Relaxed structures from a DFT study of these cases:
- the reaction O-H* + MoO2Cl2 → O-MoOCl2(OH)* at a full inhibitor layer of aniline (bound by aniline + OH* → C6H6N* + H2O; 3.9 per nm²), less one molecule per cell, on amorphous Ta2O5 with 4.7 OH per nm²
- the reaction O-H* + MoO2Cl2 → O-MoO2Cl* + HCl at a full inhibitor layer of aniline (bound by aniline + OH* → C6H6N* + H2O; 3.9 per nm²), less one molecule per cell, on amorphous Ta2O5 with 4.7 OH per nm²
- MoO2Cl2 adsorbed on a full inhibitor layer of aniline (bound by aniline + OH* → C6H6N* + H2O; 3.9 per nm²) on amorphous Ta2O5 with 4.7 OH per nm²
- the reaction [C6H5N]H* + MoO2Cl2 → [C6H5N]MoOCl2(OH)* at a full inhibitor layer of aniline (bound by aniline + OH* → C6H6N* + H2O; 3.9 per nm²) on amorphous Ta2O5 with 4.7 OH per nm²
- MoO2Cl2 adsorbed on a full inhibitor layer of aniline (bound by aniline + OH* → C6H6N* + H2O; 3.9 per nm²), less one molecule per cell, on amorphous Ta2O5 with 4.7 OH per nm²
- the reaction [C6H6N]* + MoO2Cl2 → Cl* + [C6H6N]MoO2Cl at a full inhibitor layer of aniline (bound by aniline + OH* → C6H6N* + H2O; 3.9 per nm²), less one molecule per cell, on amorphous Ta2O5 with 4.7 OH per nm²

They can include metastable forms and reference structures, such as a clean host or a free molecule. Learned potentials proposed many of the starting structures, and made any amorphous part.

A slab (C30Cl2H37MoN5O63Ta24), relaxed in r2SCAN+rVV10 with the first 49 atoms held:
162
Lattice="11.1278 0 0 -0.443 11.4116 0 0 0 30" pbc="T T F"
H 3.724 9.519 6
H 2.882 7.387 6.176
O 2.842 9.295 6.318
O 2.924 6.495 6.567
H 0.595 9.244 6.573
H 1.854 0.684 7.546
O 0.745 9.534 7.479
H 6.773 5.905 7.679
O 9.882 7.999 7.74
O 7.698 6.181 7.752
O 4.599 10.291 7.785
O 2.536 0.328 8.125
O 4.84 5.154 8.054
Ta 2.679 9.712 8.248
Ta 3.183 6.081 8.387
O 7.596 0.341 8.471
O 9.711 10.951 8.577
H 5.228 4.593 8.747
O 1.61 5.16 8.701
O 10.525 2.332 8.774
O 10.202 5.142 8.752
Ta 9.133 6.652 8.841
O 3.209 7.957 8.753
Ta 5.841 0.005 9.033
O 1.934 2.64 8.963
Ta 10.502 9.309 9.037
O 4.866 1.625 9.154
Ta 9.224 1.087 9.33
Ta 0.371 3.85 9.551
O 7.918 2.576 9.663
O 1.227 9.525 9.707
Ta 3.028 1.444 9.814
O 8.508 8.423 9.819
O 3.427 10.754 9.916
O -0.254 7.551 10.129
O 3.652 5.793 10.381
O 8.093 5.995 10.474
O 5.946 4.169 10.618
O 5.814 10.594 10.649
Ta 7.89 4.029 10.814
O 9.86 3.814 10.904
O 9.649 0.663 11.041
O 5.704 8.032 10.97
O 10.435 9.963 11.014
O 1.763 1.004 11.234
O 3.557 2.826 11.165
O 1.224 3.877 11.188
Ta 7.494 7.897 11.373
O 2.809 8.551 11.393
Ta 4.32 4.598 11.548
Ta 4.365 9.527 11.549
Ta 0.823 8.419 11.56
Ta -0.252 11.361 12.273
O 1.343 6.802 12.483
O 7.622 9.367 12.543
O 3.818 11.216 12.496
O 11.045 1.992 12.619
O 7.988 3.465 12.563
Ta 1.908 2.717 12.702
O 1.004 9.966 12.734
O 10.277 8.06 12.757
O 2.892 4.662 12.903
O 5.399 5.424 12.943
Ta 10.029 3.599 12.999
O 9.922 5.439 13
O 7.724 6.808 13.025
O 4.847 8.943 13.249
O 9.613 10.936 13.639
O 1.681 0.866 13.748
O 3.536 2.386 13.69
H 8.019 1.377 13.771
O 0.757 3.944 13.8
Ta 3.569 0.452 14.059
O 7.575 0.583 14.091
Ta 1.841 5.871 14.103
Ta 9.715 6.997 14.126
Ta 6.555 5.898 14.332
Ta 8.024 10.111 14.298
O 2.925 7.395 14.623
O 9.255 3.217 14.723
O 0.209 6.528 14.988
O 8.74 8.492 14.984
H 3.416 4.034 15.074
Ta 4.248 8.634 15.084
O 3.165 10.205 15.059
H 10.764 0.935 15.16
O 5.041 1.004 15.224
O 8.398 5.728 15.247
O 6.428 4.247 15.328
O 5.708 7.213 15.251
O 6.198 10.024 15.269
N 2.863 4.765 15.519
Ta 6.637 0.465 16.054
Ta 8.125 3.876 16.107
C 10.835 0.871 16.232
H 1.531 1.991 16.295
H 1.536 8.989 16.306
N 8.302 10.961 16.336
O 7.432 2.136 16.573
H 4.567 3.189 16.765
C 0.79 1.454 16.881
C 3.054 4.719 16.883
H 8.07 10.172 16.936
C 9.847 0.211 16.959
H 7.696 7.344 16.993
N 4.055 8.493 17.107
O 9.912 3.457 17.317
H 1.566 6.205 17.347
C 3.998 3.826 17.435
C 1.677 8.974 17.379
H 4.764 10.471 17.532
H 4.816 8.072 17.634
C 2.309 5.527 17.752
H 10.746 9.349 17.761
N 5.376 11.269 17.752
C 2.944 8.718 17.926
N 7.933 4.905 17.993
C 7.286 7.231 17.987
C 0.588 9.172 18.208
C 0.903 1.409 18.263
H 6.937 9.33 18.274
C 9.96 0.177 18.354
C 7.242 5.963 18.586
C 6.902 8.344 18.724
H 3.388 0.003 18.811
H 1.734 1.896 18.759
C 4.194 3.77 18.803
Mo 9.509 4.193 18.836
H 8.771 11.053 18.934
C 5.498 0.366 19.019
C 11.036 0.771 18.996
Cl 10.198 6.388 18.969
C 2.514 5.457 19.12
H 4.92 3.074 19.209
C 3.065 8.659 19.319
C 4.171 0.375 19.461
H 7.53 0.82 19.531
C 0.722 9.137 19.593
H 7.572 2.912 19.66
C 3.456 4.584 19.658
H 1.921 6.085 19.771
H 4.031 8.433 19.752
C 6.498 0.863 19.858
C 6.732 5.834 19.888
O 8.467 3.1 19.981
C 6.447 8.22 20.031
H 11.096 0.735 20.077
C 1.97 8.872 20.141
H -0.14 9.293 20.23
Cl 0.013 3.821 20.44
H 6.681 4.858 20.352
C 6.334 6.955 20.596
H 6.167 9.104 20.591
C 3.857 0.875 20.715
H 3.598 4.523 20.731
H 2.822 0.882 21.036
C 6.173 1.366 21.116
H 2.095 8.823 21.217
C 4.853 1.375 21.55
H 5.95 6.838 21.603
H 6.965 1.739 21.756
H 4.602 1.763 22.529

A slab (C24Cl2H32MoN4O64Ta24), relaxed in r2SCAN+rVV10 with the first 49 atoms held:
151
Lattice="11.1278 0 0 -0.443 11.4116 0 0 0 30" pbc="T T F"
H 3.724 9.519 6
H 2.882 7.387 6.176
O 2.842 9.295 6.318
O 2.924 6.495 6.567
H 0.595 9.244 6.573
H 1.854 0.684 7.546
O 0.745 9.534 7.479
H 6.773 5.905 7.679
O 9.882 7.999 7.74
O 7.698 6.181 7.752
O 4.599 10.291 7.785
O 2.536 0.328 8.125
O 4.84 5.154 8.054
Ta 2.679 9.712 8.248
Ta 3.183 6.081 8.387
O 7.596 0.341 8.471
O 9.711 10.951 8.577
H 5.228 4.593 8.747
O 1.61 5.16 8.701
O 10.525 2.332 8.774
O 10.202 5.142 8.752
Ta 9.133 6.652 8.841
O 3.209 7.957 8.753
Ta 5.841 0.005 9.033
O 1.934 2.64 8.963
Ta 10.502 9.309 9.037
O 4.866 1.625 9.154
Ta 9.224 1.087 9.33
Ta 0.371 3.85 9.551
O 7.918 2.576 9.663
O 1.227 9.525 9.707
Ta 3.028 1.444 9.814
O 8.508 8.423 9.819
O 3.427 10.754 9.916
O -0.254 7.551 10.129
O 3.652 5.793 10.381
O 8.093 5.995 10.474
O 5.946 4.169 10.618
O 5.814 10.594 10.649
Ta 7.89 4.029 10.814
O 9.86 3.814 10.904
O 9.649 0.663 11.041
O 5.704 8.032 10.97
O 10.435 9.963 11.014
O 1.763 1.004 11.234
O 3.557 2.826 11.165
O 1.224 3.877 11.188
Ta 7.494 7.897 11.373
O 2.809 8.551 11.393
Ta 4.324 4.607 11.551
Ta 0.822 8.411 11.57
Ta 4.366 9.513 11.557
Ta -0.26 11.36 12.272
O 1.368 6.815 12.511
O 7.639 9.366 12.54
O 3.799 11.18 12.523
O -0.065 1.992 12.577
O 8.001 3.482 12.574
Ta 1.926 2.705 12.694
O 1.015 9.977 12.725
O 10.287 8.062 12.766
O 2.912 4.63 12.939
O 5.381 5.487 12.913
Ta 10.064 3.598 12.963
O 9.959 5.44 12.956
O 7.725 6.81 13.002
O 4.81 8.89 13.26
O 3.546 2.324 13.671
O 9.625 10.951 13.661
O 1.634 0.862 13.775
H 8.033 1.332 13.783
O 0.772 3.928 13.794
Ta 3.497 0.403 14.068
O 7.545 0.543 14.051
Ta 1.838 5.835 14.128
Ta 9.716 6.964 14.113
Ta 6.531 5.935 14.324
Ta 8.062 10.066 14.312
O 9.366 3.133 14.702
O 2.915 7.36 14.703
O 0.192 6.494 14.99
O 8.736 8.446 14.982
O 8.37 5.678 15.146
Ta 4.227 8.618 15.101
O 3.113 10.159 15.074
O 6.196 9.985 15.175
O 4.944 0.947 15.295
H 10.744 0.97 15.308
H 3.363 4.04 15.285
O 6.344 4.296 15.307
O 5.706 7.226 15.294
N 2.767 4.793 15.626
Ta 6.599 0.411 15.937
Ta 8.086 3.785 15.919
N 8.279 10.912 16.337
C 10.638 1.053 16.378
O 7.422 2.055 16.379
H 1.097 2.484 16.556
H 1.64 9.171 16.683
C 9.657 0.313 17.038
C 2.964 4.987 16.987
H 8.013 10.15 16.962
C 0.351 1.902 17.09
H 4.722 3.753 17.079
N 4.234 8.616 17.162
H 1.222 6.231 17.251
H 6.91 6.241 17.483
C 4.049 4.386 17.647
N 8.812 4.358 17.643
H 4.975 8.07 17.595
H 5.099 10.306 17.639
C 2.076 5.772 17.737
C 1.924 9.215 17.726
O 5.587 11.166 17.682
H 9.469 3.688 18.052
C 3.238 8.925 18.111
C 7.729 6.482 18.153
C 9.553 0.422 18.431
C 8.761 5.56 18.361
H -0.036 9.779 18.363
C 0.241 2.015 18.473
Cl 3.575 0.975 18.641
H 6.929 8.407 18.678
C 0.975 9.55 18.68
C 7.732 7.693 18.834
H 0.913 2.667 19.021
C 4.253 4.59 19.003
H 8.339 11.277 18.954
C 10.404 1.261 19.138
C 2.283 5.957 19.095
O 6.759 1.947 19.169
C 9.766 5.859 19.287
H 10.566 5.145 19.45
H 5.104 4.127 19.489
C 3.559 8.946 19.473
H 1.596 6.587 19.649
Mo 5.612 0.84 19.712
C 3.372 5.378 19.738
C 8.74 7.994 19.743
H 4.567 8.695 19.787
C 9.75 7.065 19.971
C 1.307 9.595 20.03
H 10.304 1.332 20.215
H 8.725 8.935 20.28
O 5.964 10.864 20.266
C 2.603 9.279 20.421
H 10.537 7.283 20.682
H 3.534 5.537 20.797
H 0.563 9.873 20.767
H 2.879 9.297 21.47
Cl 4.873 1.765 21.65

A slab (C24Cl2H32MoN4O64Ta24), relaxed in r2SCAN+rVV10 with the first 49 atoms held:
151
Lattice="11.1278 0 0 -0.443 11.4116 0 0 0 30" pbc="T T F"
H 3.724 9.519 6
H 2.882 7.387 6.176
O 2.842 9.295 6.318
O 2.924 6.495 6.567
H 0.595 9.244 6.573
H 1.854 0.684 7.546
O 0.745 9.534 7.479
H 6.773 5.905 7.679
O 9.882 7.999 7.74
O 7.698 6.181 7.752
O 4.599 10.291 7.785
O 2.536 0.328 8.125
O 4.84 5.154 8.054
Ta 2.679 9.712 8.248
Ta 3.183 6.081 8.387
O 7.596 0.341 8.471
O 9.711 10.951 8.577
H 5.228 4.593 8.747
O 1.61 5.16 8.701
O 10.525 2.332 8.774
O 10.202 5.142 8.752
Ta 9.133 6.652 8.841
O 3.209 7.957 8.753
Ta 5.841 0.005 9.033
O 1.934 2.64 8.963
Ta 10.502 9.309 9.037
O 4.866 1.625 9.154
Ta 9.224 1.087 9.33
Ta 0.371 3.85 9.551
O 7.918 2.576 9.663
O 1.227 9.525 9.707
Ta 3.028 1.444 9.814
O 8.508 8.423 9.819
O 3.427 10.754 9.916
O -0.254 7.551 10.129
O 3.652 5.793 10.381
O 8.093 5.995 10.474
O 5.946 4.169 10.618
O 5.814 10.594 10.649
Ta 7.89 4.029 10.814
O 9.86 3.814 10.904
O 9.649 0.663 11.041
O 5.704 8.032 10.97
O 10.435 9.963 11.014
O 1.763 1.004 11.234
O 3.557 2.826 11.165
O 1.224 3.877 11.188
Ta 7.494 7.897 11.373
O 2.809 8.551 11.393
Ta 4.327 4.613 11.548
Ta 0.822 8.411 11.566
Ta 4.369 9.513 11.559
Ta -0.257 11.364 12.264
O 1.355 6.804 12.485
O 7.637 9.367 12.539
O 3.803 11.186 12.52
O -0.066 1.994 12.582
O 7.998 3.451 12.569
Ta 1.926 2.708 12.691
O 1.008 9.975 12.727
O 10.278 8.056 12.767
O 2.92 4.622 12.943
O 5.358 5.559 12.876
Ta 10.053 3.591 12.988
O 9.928 5.433 12.956
O 7.713 6.812 13.007
O 4.818 8.904 13.266
H 7.906 1.317 13.711
O 3.548 2.32 13.678
O 9.618 10.953 13.651
O 1.632 0.857 13.768
O 0.778 3.935 13.788
O 7.483 0.516 14.043
Ta 3.491 0.402 14.063
Ta 1.833 5.833 14.105
Ta 9.693 6.961 14.104
Ta 6.495 5.946 14.317
Ta 8.068 10.077 14.31
O 9.39 3.198 14.737
O 2.897 7.365 14.67
O 0.18 6.491 14.962
O 8.717 8.448 14.976
O 3.089 10.146 15.047
Ta 4.209 8.612 15.1
O 6.264 4.247 15.173
O 8.319 5.663 15.155
O 6.188 9.969 15.219
H 10.852 0.869 15.261
O 5.665 7.211 15.32
O 4.91 0.912 15.351
H 3.322 4.048 15.356
N 2.748 4.838 15.644
Ta 7.977 3.775 15.884
Ta 6.574 0.368 15.955
C 10.708 1.029 16.316
O 7.389 2.045 16.343
N 8.294 10.942 16.316
H 1.217 2.408 16.453
H 1.728 9.672 16.791
C 9.674 0.38 16.986
C 0.429 1.897 17
C 2.89 5.083 17.002
H 8.076 10.176 16.956
H 1.346 6.581 17.065
H 10.353 5.852 17.23
N 4.203 8.645 17.154
H 4.482 3.657 17.289
C 2.068 6.02 17.647
H 4.93 8.07 17.576
N 8.231 4.382 17.727
C 3.838 4.387 17.771
C 9.615 6.366 17.834
C 2.06 9.645 17.819
H 5.218 10.359 17.817
O 5.662 11.232 17.785
H 10.714 8.201 17.933
C 3.317 9.115 18.137
C 8.465 5.682 18.22
C 9.815 7.678 18.239
C 9.518 0.612 18.359
C 0.271 2.125 18.36
H 7.759 3.769 18.395
H 0.277 10.566 18.544
O 3.954 0.952 18.826
C 1.234 10.137 18.818
H 8.705 0.127 18.889
H 0.938 2.801 18.882
C 10.372 1.471 19.036
O 6.322 2.311 18.968
C 2.163 6.228 19.012
C 3.939 4.621 19.135
C 7.534 6.306 19.054
C 8.885 8.308 19.06
H 6.637 5.771 19.35
H 9.056 9.324 19.399
H 1.505 6.948 19.485
C 7.753 7.611 19.474
C 3.691 9.061 19.487
Mo 5.426 1.037 19.632
H 4.675 4.078 19.714
C 3.1 5.532 19.768
H 4.645 8.617 19.75
H 10.226 1.635 20.098
H 7.038 8.09 20.132
C 1.619 10.095 20.154
C 2.853 9.544 20.482
Cl 6.316 10.812 20.634
H 3.177 5.696 20.836
H 0.968 10.487 20.925
H 3.171 9.489 21.517
Cl 4.771 1.879 21.638

A slab (C24Cl2H32MoN4O64Ta24), relaxed in r2SCAN+rVV10 with the first 49 atoms held:
151
Lattice="11.1278 0 0 -0.443 11.4116 0 0 0 30" pbc="T T F"
H 3.724 9.519 6
H 2.882 7.387 6.176
O 2.842 9.295 6.318
O 2.924 6.495 6.567
H 0.595 9.244 6.573
H 1.854 0.684 7.546
O 0.745 9.534 7.479
H 6.773 5.905 7.679
O 9.882 7.999 7.74
O 7.698 6.181 7.752
O 4.599 10.291 7.785
O 2.536 0.328 8.125
O 4.84 5.154 8.054
Ta 2.679 9.712 8.248
Ta 3.183 6.081 8.387
O 7.596 0.341 8.471
O 9.711 10.951 8.577
H 5.228 4.593 8.747
O 1.61 5.16 8.701
O 10.525 2.332 8.774
O 10.202 5.142 8.752
Ta 9.133 6.652 8.841
O 3.209 7.957 8.753
Ta 5.841 0.005 9.033
O 1.934 2.64 8.963
Ta 10.502 9.309 9.037
O 4.866 1.625 9.154
Ta 9.224 1.087 9.33
Ta 0.371 3.85 9.551
O 7.918 2.576 9.663
O 1.227 9.525 9.707
Ta 3.028 1.444 9.814
O 8.508 8.423 9.819
O 3.427 10.754 9.916
O -0.254 7.551 10.129
O 3.652 5.793 10.381
O 8.093 5.995 10.474
O 5.946 4.169 10.618
O 5.814 10.594 10.649
Ta 7.89 4.029 10.814
O 9.86 3.814 10.904
O 9.649 0.663 11.041
O 5.704 8.032 10.97
O 10.435 9.963 11.014
O 1.763 1.004 11.234
O 3.557 2.826 11.165
O 1.224 3.877 11.188
Ta 7.494 7.897 11.373
O 2.809 8.551 11.393
Ta 4.326 4.606 11.555
Ta 0.821 8.416 11.566
Ta 4.366 9.516 11.552
Ta -0.265 11.358 12.278
O 1.363 6.818 12.504
O 7.633 9.367 12.542
O 3.803 11.184 12.519
O -0.066 1.99 12.577
O 8.007 3.482 12.572
Ta 1.926 2.702 12.697
O 1.011 9.976 12.73
O 10.279 8.062 12.752
Ta 10.068 3.602 12.947
O 2.911 4.636 12.944
O 5.392 5.45 12.932
O 9.966 5.441 12.943
O 7.721 6.806 13.003
O 4.82 8.895 13.252
O 3.544 2.329 13.672
O 9.615 10.951 13.66
O 1.636 0.862 13.775
H 8.039 1.34 13.805
O 0.765 3.927 13.791
Ta 3.503 0.402 14.068
O 7.546 0.552 14.067
Ta 1.838 5.846 14.119
Ta 9.707 6.967 14.101
Ta 6.542 5.907 14.346
Ta 8.048 10.066 14.315
O 9.353 3.118 14.696
O 2.933 7.361 14.689
O 0.192 6.501 14.977
O 8.742 8.451 14.981
O 8.394 5.672 15.134
Ta 4.251 8.616 15.09
O 3.125 10.155 15.057
O 6.188 9.986 15.175
H 10.737 0.942 15.313
O 4.944 0.953 15.294
H 3.349 4.058 15.318
O 5.718 7.223 15.287
O 6.378 4.296 15.362
N 2.726 4.797 15.641
Ta 6.599 0.426 15.951
Ta 8.147 3.778 15.951
N 8.259 10.907 16.347
C 10.638 1.023 16.384
O 7.413 2.061 16.41
H 1.653 9.099 16.548
H 1.127 2.42 16.556
C 9.652 0.294 17.048
C 2.781 4.911 17.021
H 7.986 10.145 16.968
C 0.372 1.853 17.094
H 4.436 3.554 17.238
H 1.138 6.293 17.153
N 4.235 8.628 17.157
N 9.018 4.347 17.604
H 5.004 8.135 17.607
C 1.874 9.103 17.607
H 5.069 10.272 17.586
C 1.869 5.723 17.714
O 5.547 11.141 17.669
C 3.73 4.191 17.764
H 9.973 4.106 17.86
C 3.175 8.844 18.059
H -0.128 9.615 18.13
C 8.454 5.476 18.228
H 10.26 6.65 18.252
C 9.56 0.401 18.441
H 6.527 4.536 18.386
C 0.275 1.963 18.478
C 7.085 5.46 18.506
C 9.198 6.635 18.472
C 0.86 9.378 18.511
Cl 3.468 0.787 18.62
H 0.958 2.603 19.024
C 6.457 6.6 18.993
C 8.565 7.759 18.979
H 8.336 11.271 18.968
C 10.429 1.223 19.145
C 3.758 4.284 19.147
C 1.903 5.802 19.097
O 6.595 1.908 19.21
H 5.396 6.553 19.22
C 7.193 7.755 19.231
H 9.149 8.65 19.184
C 3.407 8.823 19.44
H 1.199 6.448 19.61
H 6.722 8.642 19.64
Mo 5.498 0.726 19.702
H 4.501 3.727 19.707
C 2.846 5.084 19.826
H 4.404 8.618 19.811
C 1.102 9.378 19.881
H 10.336 1.295 20.223
O 5.894 10.773 20.249
C 2.382 9.084 20.338
H 0.307 9.608 20.58
H 2.875 5.151 20.907
H 2.592 9.07 21.401
Cl 4.682 1.556 21.656

A slab (C24Cl2H32MoN4O64Ta24), relaxed in r2SCAN+rVV10 with the first 49 atoms held:
151
Lattice="11.1278 0 0 -0.443 11.4116 0 0 0 30" pbc="T T F"
H 3.724 9.519 6
H 2.882 7.387 6.176
O 2.842 9.295 6.318
O 2.924 6.495 6.567
H 0.595 9.244 6.573
H 1.854 0.684 7.546
O 0.745 9.534 7.479
H 6.773 5.905 7.679
O 9.882 7.999 7.74
O 7.698 6.181 7.752
O 4.599 10.291 7.785
O 2.536 0.328 8.125
O 4.84 5.154 8.054
Ta 2.679 9.712 8.248
Ta 3.183 6.081 8.387
O 7.596 0.341 8.471
O 9.711 10.951 8.577
H 5.228 4.593 8.747
O 1.61 5.16 8.701
O 10.525 2.332 8.774
O 10.202 5.142 8.752
Ta 9.133 6.652 8.841
O 3.209 7.957 8.753
Ta 5.841 0.005 9.033
O 1.934 2.64 8.963
Ta 10.502 9.309 9.037
O 4.866 1.625 9.154
Ta 9.224 1.087 9.33
Ta 0.371 3.85 9.551
O 7.918 2.576 9.663
O 1.227 9.525 9.707
Ta 3.028 1.444 9.814
O 8.508 8.423 9.819
O 3.427 10.754 9.916
O -0.254 7.551 10.129
O 3.652 5.793 10.381
O 8.093 5.995 10.474
O 5.946 4.169 10.618
O 5.814 10.594 10.649
Ta 7.89 4.029 10.814
O 9.86 3.814 10.904
O 9.649 0.663 11.041
O 5.704 8.032 10.97
O 10.435 9.963 11.014
O 1.763 1.004 11.234
O 3.557 2.826 11.165
O 1.224 3.877 11.188
Ta 7.494 7.897 11.373
O 2.809 8.551 11.393
Ta 4.325 4.606 11.547
Ta 0.823 8.409 11.573
Ta 4.355 9.533 11.571
Ta -0.25 11.362 12.269
O 1.372 6.816 12.525
O -0.072 1.995 12.573
O 8 3.522 12.581
O 7.662 9.37 12.553
O 3.749 11.162 12.555
Ta 1.932 2.693 12.695
O 1.023 9.976 12.715
O 10.295 8.068 12.777
O 2.919 4.618 12.943
O 9.991 5.446 12.944
O 5.382 5.495 12.899
Ta 10.066 3.603 12.956
O 7.744 6.812 12.995
O 4.842 8.9 13.261
O 3.544 2.316 13.69
O 9.688 10.939 13.698
O 1.622 0.862 13.758
O 0.778 3.914 13.802
H 8.31 1.331 14.048
Ta 3.478 0.402 14.125
Ta 1.839 5.813 14.128
Ta 9.736 6.953 14.117
O 7.73 0.568 14.165
Ta 6.55 5.92 14.299
Ta 8.119 10.038 14.307
O 9.355 3.15 14.691
O 2.933 7.312 14.71
O 0.2 6.481 15.004
O 8.786 8.433 15.016
O 3.117 10.106 15.042
O 8.378 5.669 15.138
Ta 4.236 8.583 15.085
O 5.091 0.886 15.194
O 6.274 9.969 15.171
H 3.279 3.975 15.327
O 6.336 4.279 15.289
O 5.75 7.219 15.266
H 10.472 1.204 15.417
N 2.728 4.767 15.656
Ta 8.057 3.783 15.927
Ta 6.666 0.355 15.967
O 7.478 2.05 16.405
N 8.318 10.822 16.428
C 10.416 1.205 16.495
H 0.495 2.969 16.694
Cl 2.863 1.138 16.778
H 1.731 9.173 16.83
H 1.563 1.158 16.96
C 2.973 5.001 17.001
H 8.096 10.013 17.009
C 9.634 0.247 17.147
H 4.73 3.765 17.071
N 4.331 8.609 17.117
C -0.039 2.184 17.226
H 1.256 6.273 17.281
H 6.93 6.442 17.44
H 5.204 8.277 17.513
C 4.075 4.411 17.646
N 8.68 4.42 17.68
O 6.104 0.009 17.785
C 2.12 5.82 17.755
C 2.099 9.251 17.846
C 7.748 6.633 18.127
C 3.452 8.993 18.119
H 9.198 3.702 18.188
C 8.713 5.648 18.356
C 9.642 0.229 18.547
C -0.047 2.165 18.623
H 0.183 9.756 18.637
H 7.05 8.596 18.65
C 7.812 7.838 18.816
C 1.225 9.571 18.872
C 4.331 4.66 18.985
C 2.377 6.051 19.099
H 8.606 10.897 19.07
H 0.516 2.905 19.179
C 10.368 1.164 19.273
C 9.729 5.894 19.287
Mo 6.041 0.683 19.52
O 6.961 2.096 19.52
H 5.197 4.207 19.455
H 10.488 5.139 19.456
C 3.886 9.068 19.453
C 3.482 5.482 19.723
H 1.718 6.708 19.655
C 8.815 8.075 19.749
H 4.917 8.825 19.689
C 9.773 7.095 19.979
C 1.662 9.633 20.193
Cl 3.998 1.282 20.266
H 8.835 9.002 20.309
H 10.352 1.123 20.356
C 2.998 9.372 20.475
O 6.358 11.016 20.574
H 10.564 7.266 20.699
H 3.685 5.682 20.768
H 0.97 9.882 20.989
H 3.36 9.414 21.496

A slab (C24ClH31MoN4O64Ta24), relaxed in r2SCAN+rVV10 with the first 49 atoms held:
149
Lattice="11.1278 0 0 -0.443 11.4116 0 0 0 30" pbc="T T F"
H 3.724 9.519 6
H 2.882 7.387 6.176
O 2.842 9.295 6.318
O 2.924 6.495 6.567
H 0.595 9.244 6.573
H 1.854 0.684 7.546
O 0.745 9.534 7.479
H 6.773 5.905 7.679
O 9.882 7.999 7.74
O 7.698 6.181 7.752
O 4.599 10.291 7.785
O 2.536 0.328 8.125
O 4.84 5.154 8.054
Ta 2.679 9.712 8.248
Ta 3.183 6.081 8.387
O 7.596 0.341 8.471
O 9.711 10.951 8.577
H 5.228 4.593 8.747
O 1.61 5.16 8.701
O 10.525 2.332 8.774
O 10.202 5.142 8.752
Ta 9.133 6.652 8.841
O 3.209 7.957 8.753
Ta 5.841 0.005 9.033
O 1.934 2.64 8.963
Ta 10.502 9.309 9.037
O 4.866 1.625 9.154
Ta 9.224 1.087 9.33
Ta 0.371 3.85 9.551
O 7.918 2.576 9.663
O 1.227 9.525 9.707
Ta 3.028 1.444 9.814
O 8.508 8.423 9.819
O 3.427 10.754 9.916
O -0.254 7.551 10.129
O 3.652 5.793 10.381
O 8.093 5.995 10.474
O 5.946 4.169 10.618
O 5.814 10.594 10.649
Ta 7.89 4.029 10.814
O 9.86 3.814 10.904
O 9.649 0.663 11.041
O 5.704 8.032 10.97
O 10.435 9.963 11.014
O 1.763 1.004 11.234
O 3.557 2.826 11.165
O 1.224 3.877 11.188
Ta 7.494 7.897 11.373
O 2.809 8.551 11.393
Ta 4.325 4.608 11.551
Ta 0.821 8.409 11.571
Ta 4.366 9.515 11.557
Ta -0.26 11.361 12.27
O 1.367 6.813 12.513
O 7.638 9.37 12.544
O 3.806 11.189 12.52
O -0.061 1.994 12.574
O 8.001 3.494 12.575
Ta 1.932 2.701 12.694
O 1.015 9.979 12.719
O 10.286 8.061 12.766
O 2.913 4.62 12.94
O 5.379 5.494 12.908
Ta 10.062 3.596 12.96
O 9.97 5.438 12.955
O 7.727 6.813 12.998
O 4.818 8.904 13.261
O 3.55 2.315 13.686
O 9.631 10.956 13.667
O 1.631 0.858 13.774
O 0.775 3.919 13.801
H 8.102 1.345 13.919
Ta 3.49 0.39 14.068
O 7.574 0.559 14.11
Ta 1.826 5.821 14.125
Ta 9.713 6.962 14.113
Ta 6.529 5.937 14.322
Ta 8.069 10.066 14.308
O 9.358 3.121 14.692
O 2.904 7.332 14.713
O 0.184 6.49 14.992
O 8.744 8.45 14.987
O 3.047 10.121 15.02
O 8.367 5.673 15.135
Ta 4.203 8.608 15.089
O 6.209 9.98 15.176
H 10.723 0.955 15.332
H 3.301 4.003 15.323
O 6.331 4.302 15.306
O 5.701 7.231 15.28
O 4.904 0.876 15.373
N 2.743 4.793 15.644
Ta 8.07 3.772 15.911
Ta 6.59 0.366 15.974
C 10.619 1.043 16.402
O 7.417 2.054 16.357
N 8.274 10.886 16.373
H 1.058 2.497 16.562
H 1.712 9.421 16.838
C 3.006 5.066 16.979
H 8.043 10.099 16.98
C 9.649 0.292 17.069
C 0.326 1.907 17.106
H 4.706 3.754 17.095
N 4.287 8.71 17.113
H 1.342 6.417 17.218
H 5.161 8.381 17.51
N 8.823 4.363 17.622
C 4.087 4.459 17.641
H 6.901 6.227 17.557
C 2.194 5.953 17.702
O 5.73 11.38 17.81
C 2.091 9.472 17.85
H 9.466 3.688 18.044
C 7.782 6.507 18.128
C 3.431 9.147 18.114
C 8.835 5.599 18.283
C 9.558 0.409 18.463
C 0.218 2.032 18.488
H 7.025 8.452 18.622
C 7.846 7.752 18.739
H 0.205 10.057 18.657
C 1.237 9.814 18.886
H 0.875 2.704 19.028
C 4.367 4.761 18.965
C 2.473 6.232 19.031
H 8.368 11.241 18.997
C 9.923 5.947 19.09
C 10.395 1.268 19.162
H 10.744 5.247 19.208
Mo 5.783 0.819 19.424
O 6.64 2.272 19.407
H 5.217 4.29 19.447
C 3.878 9.205 19.445
C 8.934 8.101 19.531
Cl 3.614 1.398 19.635
H 1.845 6.936 19.564
C 3.563 5.651 19.67
C 9.966 7.186 19.709
H 4.902 8.924 19.673
H 8.97 9.067 20.02
H 10.296 1.346 20.239
C 1.679 9.83 20.207
H 10.815 7.444 20.33
C 3.007 9.525 20.478
H 3.783 5.888 20.703
O 5.928 11.334 20.727
H 1.001 10.096 21.01
H 3.379 9.546 21.496
